Relaxed structures from a DFT study of cyclo[CH(SiCl3)CHCHCHCH] adsorbed on Ni-terminated δ-Ni2Si(100) (axes b < a < c)

They can include metastable forms and reference structures, such as a clean host or a free molecule. Learned potentials proposed many of the starting structures, and made any amorphous part.

A slab (C5Cl3H5Ni48Si25), relaxed in rev-vdW-DF2 with the first 32 atoms held:
86
Lattice="10.2355 0 0 -0.551 10.2207 0 0 0 25" pbc="T T F"
Ni 0.311 1.679 6
Ni 7.85 4.234 6
Ni 5.154 6.789 6
Ni 2.457 9.344 6
Ni 4.737 0.949 6.646
Ni 2.041 3.504 6.646
Ni 9.58 6.059 6.646
Ni 6.883 8.614 6.646
Si 9.008 0.055 6.872
Si 6.311 2.61 6.872
Si 3.615 5.165 6.872
Si 0.918 7.72 6.872
Si 2.542 1.332 7.232
Si -0.155 3.887 7.232
Si 7.384 6.443 7.232
Si 4.687 8.998 7.232
Ni 8.507 2.226 7.459
Ni 5.81 4.782 7.459
Ni 3.114 7.337 7.459
Ni 0.417 9.892 7.459
Ni 6.777 0.401 8.104
Ni 4.081 2.956 8.104
Ni 1.384 5.511 8.104
Ni 8.923 8.067 8.104
Ni 0.762 2.154 8.508
Ni 8.3 4.709 8.508
Ni 5.604 7.264 8.508
Ni 2.907 9.819 8.508
Ni 9.268 0.329 9.154
Ni 6.571 2.884 9.154
Ni 3.874 5.439 9.154
Ni 1.178 7.994 9.154
Si 7.137 8.882 9.237
Si 2.301 3.779 9.348
Si 4.988 1.234 9.351
Si 9.851 6.325 9.351
Si 8.726 2.465 9.789
Si 6.033 5.012 9.798
Si 3.332 7.572 9.798
Si 0.644 10.124 9.789
Ni 2.772 1.582 9.932
Ni 0.082 4.131 9.932
Ni 7.625 6.68 9.875
Ni 4.912 9.251 9.875
Ni 4.497 3.397 10.545
Ni 1.801 5.951 10.545
Ni 7.148 0.862 10.582
Ni 9.363 8.461 10.582
Ni 0.35 1.719 11.047
Ni 7.9 4.277 11.041
Ni 2.497 9.397 11.041
Ni 5.163 6.799 11.08
Ni 6.852 8.582 11.412
Ni 4.734 0.912 11.592
Ni 2.03 3.492 11.577
Ni 9.543 6.054 11.591
Si 8.968 0.013 11.974
Ni 8.475 2.21 12.235
Ni 5.805 4.718 12.239
Si 7.355 6.439 12.176
Ni 3.05 7.328 12.239
Si 4.685 8.968 12.176
Ni 0.402 9.859 12.235
Si 2.529 1.319 12.259
Si 6.237 2.48 12.34
Si -0.168 3.874 12.259
Si 3.564 5.112 12.289
Si 0.793 7.639 12.34
Ni 4.04 2.919 12.906
Ni 1.349 5.469 12.905
Ni 6.847 0.241 12.994
Ni 8.759 8.128 12.994
H 5.729 7.396 14.251
C 7.825 7.86 14.836
C 8.408 9.147 14.824
C 6.08 9.514 14.836
C 7.333 10.166 14.824
C 6.318 8.017 14.957
H 8.061 0.965 15.169
H 8.332 6.972 15.22
H 9.417 9.379 15.169
H 5.165 9.972 15.22
Si 5.706 7.372 16.612
Cl 6.1 5.36 16.71
Cl 3.676 7.657 16.711
Cl 6.603 8.318 18.191

A slab (C5Cl3H5Ni48Si25), relaxed in rev-vdW-DF2 with the first 32 atoms held:
86
Lattice="10.2355 0 0 -0.551 10.2207 0 0 0 25" pbc="T T F"
Ni 0.311 1.679 6
Ni 7.85 4.234 6
Ni 5.154 6.789 6
Ni 2.457 9.344 6
Ni 4.737 0.949 6.646
Ni 2.041 3.504 6.646
Ni 9.58 6.059 6.646
Ni 6.883 8.614 6.646
Si 9.008 0.055 6.872
Si 6.311 2.61 6.872
Si 3.615 5.165 6.872
Si 0.918 7.72 6.872
Si 2.542 1.332 7.232
Si -0.155 3.887 7.232
Si 7.384 6.443 7.232
Si 4.687 8.998 7.232
Ni 8.507 2.226 7.459
Ni 5.81 4.782 7.459
Ni 3.114 7.337 7.459
Ni 0.417 9.892 7.459
Ni 6.777 0.401 8.104
Ni 4.081 2.956 8.104
Ni 1.384 5.511 8.104
Ni 8.923 8.067 8.104
Ni 0.762 2.154 8.508
Ni 8.3 4.709 8.508
Ni 5.604 7.264 8.508
Ni 2.907 9.819 8.508
Ni 9.268 0.329 9.154
Ni 6.571 2.884 9.154
Ni 3.874 5.439 9.154
Ni 1.178 7.994 9.154
Si 9.833 6.327 9.236
Si 4.998 1.224 9.348
Si 2.313 3.77 9.351
Si 7.134 8.9 9.351
Si 8.73 2.456 9.798
Si 6.028 5.016 9.798
Si 3.339 7.568 9.789
Si 0.636 10.13 9.789
Ni 2.778 1.575 9.932
Ni 0.086 4.125 9.874
Ni 7.608 6.696 9.874
Ni 4.917 9.247 9.932
Ni 7.193 0.841 10.545
Ni 4.497 3.395 10.545
Ni 1.823 5.906 10.583
Ni 9.293 8.526 10.583
Ni 0.361 1.72 11.041
Ni 5.192 6.841 11.041
Ni 2.494 9.383 11.048
Ni 7.858 4.243 11.08
Ni 9.548 6.025 11.41
Ni 4.725 0.936 11.577
Ni 2.004 3.497 11.591
Ni 6.878 8.577 11.591
Si 0.877 7.677 11.978
Ni 8.501 2.16 12.24
Si -0.186 3.881 12.174
Ni 5.745 4.772 12.24
Si 7.379 6.412 12.174
Ni 3.097 7.303 12.237
Ni 0.384 9.873 12.237
Si 2.528 1.317 12.259
Si 6.26 2.555 12.289
Si 3.487 5.083 12.342
Si 4.673 8.983 12.259
Si 8.382 10.144 12.341
Ni 6.735 0.363 12.905
Ni 4.045 2.912 12.905
Ni 1.216 5.569 12.994
Ni 8.989 7.902 12.994
H 8.412 4.827 14.229
C 0.269 5.288 14.83
C 0.852 6.574 14.829
C 8.759 6.941 14.83
C -0.223 7.593 14.829
C 8.996 5.444 14.943
H 0.773 4.397 15.212
H 1.858 6.804 15.18
H 7.843 7.397 15.211
H -0.047 8.61 15.18
Si 8.374 4.786 16.589
Cl 8.765 2.773 16.673
Cl 6.343 5.072 16.677
Cl 9.262 5.718 18.182

A slab (C5Cl3H5Ni48Si25), relaxed in rev-vdW-DF2 with the first 32 atoms held:
86
Lattice="10.2355 0 0 -0.551 10.2207 0 0 0 25" pbc="T T F"
Ni 0.311 1.679 6
Ni 7.85 4.234 6
Ni 5.154 6.789 6
Ni 2.457 9.344 6
Ni 4.737 0.949 6.646
Ni 2.041 3.504 6.646
Ni 9.58 6.059 6.646
Ni 6.883 8.614 6.646
Si 9.008 0.055 6.872
Si 6.311 2.61 6.872
Si 3.615 5.165 6.872
Si 0.918 7.72 6.872
Si 2.542 1.332 7.232
Si -0.155 3.887 7.232
Si 7.384 6.443 7.232
Si 4.687 8.998 7.232
Ni 8.507 2.226 7.459
Ni 5.81 4.782 7.459
Ni 3.114 7.337 7.459
Ni 0.417 9.892 7.459
Ni 6.777 0.401 8.104
Ni 4.081 2.956 8.104
Ni 1.384 5.511 8.104
Ni 8.923 8.067 8.104
Ni 0.762 2.154 8.508
Ni 8.3 4.709 8.508
Ni 5.604 7.264 8.508
Ni 2.907 9.819 8.508
Ni 9.268 0.329 9.154
Ni 6.571 2.884 9.154
Ni 3.874 5.439 9.154
Ni 1.178 7.994 9.154
Si 7.132 8.877 9.226
Si 4.986 1.231 9.361
Si 2.302 3.779 9.352
Si 9.848 6.322 9.362
Si 8.729 2.474 9.782
Si 6.034 5.017 9.796
Si 3.336 7.573 9.796
Si 0.652 10.127 9.782
Ni 2.776 1.585 9.939
Ni 0.085 4.135 9.939
Ni 7.621 6.684 9.891
Ni 4.916 9.247 9.891
Ni 4.502 3.397 10.545
Ni 1.802 5.956 10.545
Ni 7.137 0.87 10.572
Ni 9.372 8.451 10.572
Ni 0.362 1.733 11.039
Ni 7.903 4.291 11.032
Ni 2.51 9.4 11.032
Ni 5.171 6.808 11.083
Ni 6.865 8.596 11.414
Ni 4.746 0.899 11.615
Ni 2.036 3.5 11.584
Ni 9.53 6.065 11.616
Si 8.998 0.045 11.847
Ni 8.48 2.23 12.216
Ni 5.811 4.727 12.236
Si 7.348 6.459 12.207
Ni 3.059 7.334 12.236
Si 4.706 8.963 12.206
Ni 0.421 9.866 12.216
Si 2.542 1.327 12.272
Si 6.24 2.491 12.308
Si -0.161 3.887 12.272
Si 3.571 5.119 12.287
Si 0.803 7.643 12.309
Ni 4.051 2.926 12.907
Ni 1.356 5.48 12.907
Ni 6.94 0.261 12.991
Ni 8.774 8.223 12.992
H 9.876 0.976 14.434
C 7.694 8.4 14.829
C 6.623 9.414 14.828
C 7.754 0.481 14.884
C 8.948 9.051 14.885
C 9.253 0.318 15.069
H 7.511 7.371 15.137
H 5.605 9.173 15.136
H 7.233 1.36 15.267
H -0.38 8.579 15.268
Si 9.75 0.846 16.808
Cl 1.534 0.548 17.034
Cl 9.347 2.847 17.026
Cl 8.196 10.013 18.249

A slab (C5Cl3H5Ni48Si25), relaxed in rev-vdW-DF2 with the first 32 atoms held:
86
Lattice="10.2355 0 0 -0.551 10.2207 0 0 0 25" pbc="T T F"
Ni 0.311 1.679 6
Ni 7.85 4.234 6
Ni 5.154 6.789 6
Ni 2.457 9.344 6
Ni 4.737 0.949 6.646
Ni 2.041 3.504 6.646
Ni 9.58 6.059 6.646
Ni 6.883 8.614 6.646
Si 9.008 0.055 6.872
Si 6.311 2.61 6.872
Si 3.615 5.165 6.872
Si 0.918 7.72 6.872
Si 2.542 1.332 7.232
Si -0.155 3.887 7.232
Si 7.384 6.443 7.232
Si 4.687 8.998 7.232
Ni 8.507 2.226 7.459
Ni 5.81 4.782 7.459
Ni 3.114 7.337 7.459
Ni 0.417 9.892 7.459
Ni 6.777 0.401 8.104
Ni 4.081 2.956 8.104
Ni 1.384 5.511 8.104
Ni 8.923 8.067 8.104
Ni 0.762 2.154 8.508
Ni 8.3 4.709 8.508
Ni 5.604 7.264 8.508
Ni 2.907 9.819 8.508
Ni 9.268 0.329 9.154
Ni 6.571 2.884 9.154
Ni 3.874 5.439 9.154
Ni 1.178 7.994 9.154
Si 5.004 1.211 9.338
Si 2.3 3.77 9.305
Si 9.831 6.338 9.328
Si 7.139 8.889 9.356
Si 3.36 7.6 9.706
Si 8.747 2.474 9.786
Si 6.038 5.028 9.783
Si 0.652 10.131 9.793
Ni 2.779 1.568 9.913
Ni 0.101 4.154 9.92
Ni 7.61 6.689 9.939
Ni 4.926 9.242 9.946
Ni 7.209 0.844 10.533
Ni 9.313 8.532 10.521
Ni 4.52 3.344 10.557
Ni 1.842 6.052 10.635
Ni 0.363 1.737 11.044
Ni 7.909 4.279 11.038
Ni 5.078 6.842 11.07
Ni 2.5 9.254 11.088
Ni 2.033 3.497 11.533
Ni 4.69 0.895 11.565
Ni 9.579 6.029 11.558
Ni 6.851 8.568 11.589
Si 3.572 5.147 11.942
Si 0.872 7.676 12.102
Si 2.524 1.32 12.237
Ni 8.492 2.196 12.222
Si 6.249 2.525 12.202
Ni 5.798 4.751 12.176
Ni 0.383 9.881 12.205
Si -0.152 3.874 12.252
Si 7.377 6.415 12.276
Si 4.665 8.968 12.278
Si 8.38 10.194 12.291
Ni 3.116 7.35 12.742
Ni 6.735 0.364 12.879
Ni 4.059 2.927 12.932
Ni 8.911 8.018 12.868
Ni 1.374 5.461 13.003
H 4.228 4.95 14.141
C 3.695 6.933 14.782
C 2.384 7.441 14.76
C 2.15 5.114 14.896
C 1.428 6.327 14.882
H 2.109 8.487 14.898
C 3.63 5.447 14.967
H 4.596 7.516 14.969
H 1.749 4.164 15.25
H 0.392 6.457 15.193
Cl 4.324 2.545 15.428
Si 4.523 4.472 16.268
Cl 6.51 4.947 16.32
Cl 3.752 4.431 18.159
